Relaxed point defects in BaSr2O3 (P-3m1)

Each is one defect in a periodic cell, named by the atoms that it adds and removes. Nearby atoms may have rearranged, and its site needn't be the most stable one. Unless it was free, the lattice is the bulk crystal's, which may come from another functional.

One interstitial Te atom (Ba9O27Sr18Te, charge -2), loosely relaxed in r2SCAN:
55
Lattice="-11.1941 0 0 -5.5971 -9.6944 0 -5.5971 3.2315 9.1947" pbc="T T T"
Ba -13.072 -3.23 0.047
Ba -5.594 -3.228 0.049
Ba -3.736 -0.006 0.045
Ba -11.175 -6.45 0.149
Ba -7.488 -6.447 0.15
Ba -9.326 -3.251 0.151
O -3.731 -2.156 1.67
O -11.084 -8.577 1.813
O -7.566 -8.581 1.809
O -12.968 -5.316 1.814
O -5.686 -5.319 1.814
O -11.214 -2.27 1.812
O -7.446 -2.273 1.815
Te -14.926 -8.616 2.036
O -9.332 -5.385 1.952
Sr -14.925 -4.333 3.161
Sr -13.041 -1.071 3.161
Sr -5.619 -1.072 3.162
Sr -9.326 -7.566 3.259
Sr -11.213 -4.299 3.268
Sr -7.444 -4.301 3.263
Sr -17.087 -7.376 3.374
Sr -12.758 -7.366 3.375
Sr -9.326 -1.426 3.386
O -16.741 -3.211 4.647
O -13.111 -3.206 4.646
O -14.926 -0.059 4.645
O -14.924 -6.307 4.708
O -11.331 -0.09 4.707
O -7.327 -0.094 4.712
O -18.713 -6.431 4.816
O -11.131 -6.43 4.823
O -9.328 -3.307 4.832
Sr -9.327 1.067 5.961
Sr -9.324 -5.406 6.134
Sr -14.93 -2.158 6.141
Sr -13.082 0.979 6.149
Sr -5.573 0.976 6.15
Sr -16.727 -5.33 6.152
Sr -13.125 -5.324 6.151
Sr -11.285 -2.138 6.155
Sr -7.368 -2.14 6.157
O -18.276 -4.103 7.545
O -11.58 -4.094 7.543
O -9.328 -0.98 7.467
O -14.925 1.724 7.535
O -11.104 2.092 7.464
O -7.548 2.095 7.462
O -14.926 -4.307 7.639
O -16.786 -1.079 7.647
O -13.066 -1.081 7.64
O -20.534 -5.378 8.381
Ba -18.563 -6.522 9.018
Ba -9.332 -3.117 9.035
Ba -5.701 3.172 9.031

One interstitial Te atom (Ba9O27Sr18Te), loosely relaxed in r2SCAN:
55
Lattice="-11.1941 0 0 -5.5971 -9.6944 0 -5.5971 3.2315 9.1947" pbc="T T T"
Ba -9.267 -3.273 0.022
Ba -5.533 -3.285 0.038
Ba -7.408 -0.048 0.01
Ba -14.856 -6.529 0.096
Ba -12.974 -3.301 0.08
Ba -11.011 -6.585 0.156
O -8.864 -7.852 1.103
O -7.411 -2.188 1.634
O -11.44 -8.72 1.74
Te -7.236 -8.722 1.682
O -14.921 -8.642 1.739
O -5.479 -5.352 1.742
O -3.696 -2.255 1.735
O -11.163 -2.175 1.724
O -13.006 -5.417 1.762
O -9.346 -5.153 1.754
Sr -7.416 -4.315 3.122
Sr -9.309 -1.089 3.114
Sr -5.576 -1.105 3.113
Sr -13.017 -7.582 3.192
Sr -14.879 -4.335 3.196
Sr -11.133 -4.324 3.192
Sr -13.066 -1.425 3.349
Sr -9.426 -7.461 3.374
Sr -16.487 -7.361 3.378
O -18.585 -6.403 4.594
O -16.759 -3.247 4.628
O -14.936 -0.089 4.578
O -11.071 -0.064 4.613
O -7.43 -0.06 4.649
O -11.196 -6.466 4.664
O -14.793 -6.447 4.737
O -12.994 -3.34 4.734
O -9.261 -3.233 4.651
Sr -5.561 0.95 6.043
Sr -12.982 1.028 5.974
Sr -12.993 -5.422 6.112
Sr -9.205 -5.353 6.052
Sr -16.77 -5.342 6.107
Sr -14.956 -2.19 6.096
Sr -11.056 -2.182 6.08
Sr -7.399 -2.196 6.119
Sr -9.236 0.961 6.086
O -14.795 2.075 7.278
O -14.897 -4.321 7.422
O -13.012 -1.018 7.429
O -11.222 2.086 7.428
O -11.075 -4.343 7.541
O -7.365 2.058 7.537
O -18.599 -4.335 7.576
O -16.734 -1.116 7.569
O -9.286 -1.103 7.571
Ba -12.963 -3.073 8.937
Ba -16.464 3.021 8.87
Ba -9.402 3.013 8.96

One interstitial Te atom (Ba9O27Sr18Te, charge +2), loosely relaxed in r2SCAN:
55
Lattice="-11.1941 0 0 -5.5971 -9.6944 0 -5.5971 3.2315 9.1947" pbc="T T T"
Ba -3.77 -0.021 0.004
Ba -9.41 -3.231 0.103
Ba -11.241 -0.069 0.104
Ba -7.588 -6.533 0.277
O -14.975 -8.415 1.533
O -7.307 -2.29 1.532
O -5.599 -5.386 1.622
O -11.374 -8.716 1.683
O -7.556 -8.682 1.745
O -9.427 -5.431 1.746
O -12.996 -5.295 1.68
O -3.623 -2.155 1.679
O -10.692 -1.866 2.455
Sr -8.408 -0.544 2.574
Sr -16.789 -7.506 3.098
Sr -12.988 -7.376 3.144
Sr -14.92 -4.311 3.119
Sr -7.434 -4.328 3.098
Sr -5.417 -1.097 3.14
Sr -9.362 -7.56 3.231
Sr -11.244 -4.404 3.218
Sr -13.171 -1.077 3.215
Te -10.288 -1.632 4.412
O -14.926 -6.487 4.57
O -7.499 -6.487 4.61
O -11.218 -6.444 4.644
O -9.238 -3.481 4.564
O -5.615 -3.223 4.563
O -14.92 -0.033 4.644
O -7.251 0.114 4.571
O -11.373 0.197 4.562
O -13.222 -3.325 4.74
Sr -16.79 -5.382 5.97
Sr -7.466 -2.162 5.99
Sr -9.331 1.067 5.989
Sr -13.165 -5.526 6.127
Sr -9.369 -5.438 6.096
Sr -15.099 -2.184 6.128
Sr -13.122 1.064 6.097
Sr -5.599 1.074 6.102
Sr -11.849 -2.534 6.631
O -9.448 -1.149 7.331
O -18.633 -4.281 7.435
O -11.156 2.154 7.428
O -14.886 -4.293 7.558
O -16.881 -1.082 7.576
O -14.959 2.13 7.612
O -7.515 2.074 7.576
O -11.232 -4.544 7.717
O -13.294 -1.009 7.72
Ba -18.565 -6.421 8.866
Ba -7.653 -0.113 9.014
Ba -16.823 -3.257 9.192
Ba -9.327 -3.231 9.153
Ba -11.196 -0.011 9.152

One interstitial Te atom (Ba9O27Sr18Te, charge +4), loosely relaxed in r2SCAN:
55
Lattice="-11.1941 0 0 -5.5971 -9.6944 0 -5.5971 3.2315 9.1947" pbc="T T T"
Ba -13.003 -3.199 0.064
Ba -7.557 -6.523 0.643
O -14.902 -8.551 1.591
O -11.134 -8.582 1.608
O -13.026 -5.353 1.646
O -7.389 -2.169 1.593
O -3.693 -2.147 1.642
O -5.599 -5.388 1.745
O -11.204 -2.163 1.68
O -7.375 -8.676 1.842
O -9.335 -5.285 1.832
Sr -9.145 -0.974 2.861
Sr -12.999 -7.555 2.996
Sr -5.575 -1.014 2.998
Sr -14.905 -4.302 3.103
Sr -11.246 -4.312 3.106
Sr -13.095 -1.126 3.103
Sr -9.359 -7.562 3.243
Sr -16.694 -7.503 3.174
Sr -7.387 -4.249 3.172
O -5.622 -3.187 4.547
O -7.424 0.022 4.516
O -14.899 -6.509 4.553
O -11.162 -6.466 4.58
O -18.595 -6.43 4.574
O -13.111 -3.264 4.573
O -3.717 0.026 4.582
O -9.408 -2.84 4.674
O -10.891 -0.263 4.671
Te -10.627 -1.826 5.746
Sr -13.035 -5.747 5.876
Sr -15.223 -1.96 5.88
Sr -16.751 -5.36 6.046
Sr -7.294 -2.11 6.024
Sr -9.201 1.195 6.029
Sr -9.299 -5.426 6.088
Sr -13.078 1.119 6.091
Sr -5.57 1.09 6.06
Sr -12.899 -3.142 6.901
O -9.424 -1.137 7.053
O -11.075 -4.393 7.542
O -14.869 -4.279 7.501
O -18.639 -4.231 7.457
O -16.829 -1.037 7.465
O -13.074 -0.935 7.532
O -11.114 2.127 7.455
O -7.443 2.102 7.468
O -14.872 2.184 7.469
Ba -18.579 -6.423 9.06
Ba -11.197 -6.467 9.178
Ba -14.883 -6.441 9.17
Ba -20.506 -3.225 9.193
Ba -16.746 -3.21 9.165
Ba -14.924 -0.004 9.181
Ba -11.181 0.007 9.189

One interstitial Te atom (Ba9O27Sr18Te, charge -1, atomic moments summing to 0.7 μB), loosely relaxed in r2SCAN:
55
Lattice="-11.1941 0 0 -5.5971 -9.6944 0 -5.5971 3.2315 9.1947" pbc="T T T"
Ba -9.272 -3.265 0.024
Ba -5.541 -3.274 0.023
Ba -7.414 -0.038 0.021
Ba -11.059 -6.551 0.123
Ba -14.873 -6.53 0.097
Ba -12.984 -3.272 0.088
O -9.015 -7.738 0.97
O -7.406 -2.189 1.639
Te -7.175 -8.767 1.711
O -14.794 -8.614 1.735
O -11.136 -2.27 1.724
O -3.703 -2.277 1.748
O -11.447 -8.761 1.77
O -13.014 -5.413 1.77
O -5.467 -5.342 1.751
O -9.332 -5.107 1.772
Sr -7.418 -4.306 3.126
Sr -9.344 -1.072 3.114
Sr -5.583 -1.12 3.128
Sr -13.007 -7.586 3.194
Sr -14.876 -4.335 3.205
Sr -11.127 -4.331 3.196
Sr -9.427 -7.474 3.265
Sr -16.489 -7.359 3.358
Sr -13.06 -1.424 3.35
O -18.573 -6.396 4.597
O -16.767 -3.25 4.633
O -14.941 -0.105 4.589
O -14.784 -6.465 4.736
O -11.169 -6.479 4.678
O -12.982 -3.348 4.735
O -9.252 -3.232 4.663
O -11.041 -0.093 4.688
O -7.429 -0.067 4.66
Sr -9.206 -5.381 6.034
Sr -12.984 1.028 5.959
Sr -5.543 0.96 6.03
Sr -16.77 -5.355 6.111
Sr -13.002 -5.424 6.119
Sr -14.949 -2.186 6.098
Sr -11.059 -2.187 6.099
Sr -7.408 -2.187 6.115
Sr -9.238 0.971 6.104
O -14.908 -4.312 7.344
O -14.774 2.064 7.299
O -13.008 -1.019 7.422
O -11.219 2.077 7.415
O -11.067 -4.355 7.531
O -7.363 2.056 7.531
O -18.607 -4.34 7.568
O -16.735 -1.108 7.565
O -9.273 -1.114 7.593
Ba -16.493 3.041 8.851
Ba -12.985 -3.088 8.992
Ba -9.425 3.066 9.017

One interstitial Te atom (Ba9O27Sr18Te, charge +1, atomic moments summing to 0.8 μB), loosely relaxed in r2SCAN:
55
Lattice="-11.1941 0 0 -5.5971 -9.6944 0 -5.5971 3.2315 9.1947" pbc="T T T"
Ba -14.906 -6.456 0.024
Ba -11.227 -6.474 0.038
Ba -5.577 -3.226 0.023
Ba -3.755 -0.034 0.041
Ba -9.377 -3.22 0.123
Ba -11.21 -0.052 0.124
Ba -7.537 -6.508 0.19
O -11.472 -2.317 1.539
O -15.026 -8.45 1.583
O -7.36 -2.317 1.586
O -7.57 -8.651 1.745
O -9.408 -5.458 1.746
O -13.077 -5.38 1.742
O -5.612 -5.393 1.67
O -3.735 -2.176 1.744
O -11.451 -8.76 1.756
Sr -8.04 -0.328 2.533
Sr -16.794 -7.52 3.126
Sr -7.443 -4.324 3.126
Sr -9.341 -7.55 3.234
Sr -14.942 -4.321 3.166
Sr -11.286 -4.323 3.16
Sr -13.119 -1.148 3.156
Sr -12.981 -7.278 3.266
Sr -5.336 -1.143 3.261
Te -10.197 -1.579 4.077
O -14.942 -6.479 4.608
O -7.507 -6.49 4.631
O -9.234 -3.453 4.589
O -5.614 -3.24 4.608
O -11.344 0.185 4.592
O -11.207 -6.428 4.669
O -13.221 -3.324 4.746
O -14.9 -0.034 4.668
O -7.247 0.12 4.698
Sr -16.776 -5.378 5.99
Sr -7.497 -2.139 6.047
Sr -9.327 1.03 6.047
Sr -9.392 -5.412 6.083
Sr -13.116 1.033 6.084
Sr -13.136 -5.443 6.182
Sr -15.013 -2.197 6.188
Sr -5.59 1.077 6.176
Sr -11.548 -2.363 6.497
O -9.476 -1.167 7.418
O -11.164 2.131 7.448
O -18.66 -4.276 7.452
O -14.986 -4.352 7.606
O -11.267 -4.441 7.643
O -16.863 -1.132 7.577
O -13.206 -1.079 7.643
O -7.544 2.118 7.575
O -14.925 2.154 7.58
Ba -18.554 -6.413 8.784
Ba -7.574 -0.066 9.146

One interstitial Te atom (Ba9O27Sr18Te, charge +3, atomic moments summing to 0.7 μB), relaxed in r2SCAN:
55
Lattice="-11.1941 0 0 -5.5971 -9.6944 0 -5.5971 3.2315 9.1947" pbc="T T T"
Ba -9.358 -3.24 0.002
Ba -0.02 -0.022 0.003
Ba -12.996 -3.198 0.094
Ba -7.57 -6.525 0.538
O -11.151 -8.592 1.635
O -14.895 -8.54 1.584
O -13.023 -5.369 1.623
O -7.381 -2.168 1.583
O -3.698 -2.133 1.62
O -5.592 -5.386 1.675
O -7.434 -8.666 1.818
O -9.353 -5.337 1.817
O -11.19 -2.155 1.774
Sr -9.099 -0.946 2.802
Sr -13.004 -7.53 3.021
Sr -5.558 -1.036 3.02
Sr -14.926 -4.307 3.096
Sr -11.24 -4.324 3.146
Sr -13.097 -1.111 3.147
Sr -16.731 -7.515 3.16
Sr -7.409 -4.272 3.159
Sr -9.361 -7.56 3.25
O -13.167 -3.297 4.534
O -7.448 0.005 4.51
O -14.906 -6.489 4.554
O -11.196 -6.481 4.609
O -18.604 -6.433 4.595
O -5.609 -3.203 4.556
O -3.747 0.003 4.608
O -9.237 -3.213 4.67
O -11.134 0.068 4.67
Te -10.394 -1.692 5.452
Sr -13.083 -5.688 5.949
Sr -16.764 -5.372 6.031
Sr -7.291 -2.145 6.03
Sr -15.192 -2.027 5.951
Sr -9.231 1.218 6.029
Sr -9.32 -5.417 6.1
Sr -13.081 1.095 6.1
Sr -5.588 1.08 6.07
Sr -12.644 -2.999 6.796
O -9.446 -1.145 7.083
O -18.587 -4.25 7.479
O -14.714 -4.192 7.465
O -16.848 -1.058 7.491
O -7.471 2.092 7.494
O -14.91 2.16 7.507
O -11.107 2.177 7.478
O -11.086 -4.477 7.615
O -13.152 -0.908 7.611
Ba -18.596 -6.433 9.05
Ba -14.898 -6.429 9.187
Ba -16.746 -3.225 9.186
Ba -9.324 -3.234 9.155
Ba -11.192 -0.001 9.158
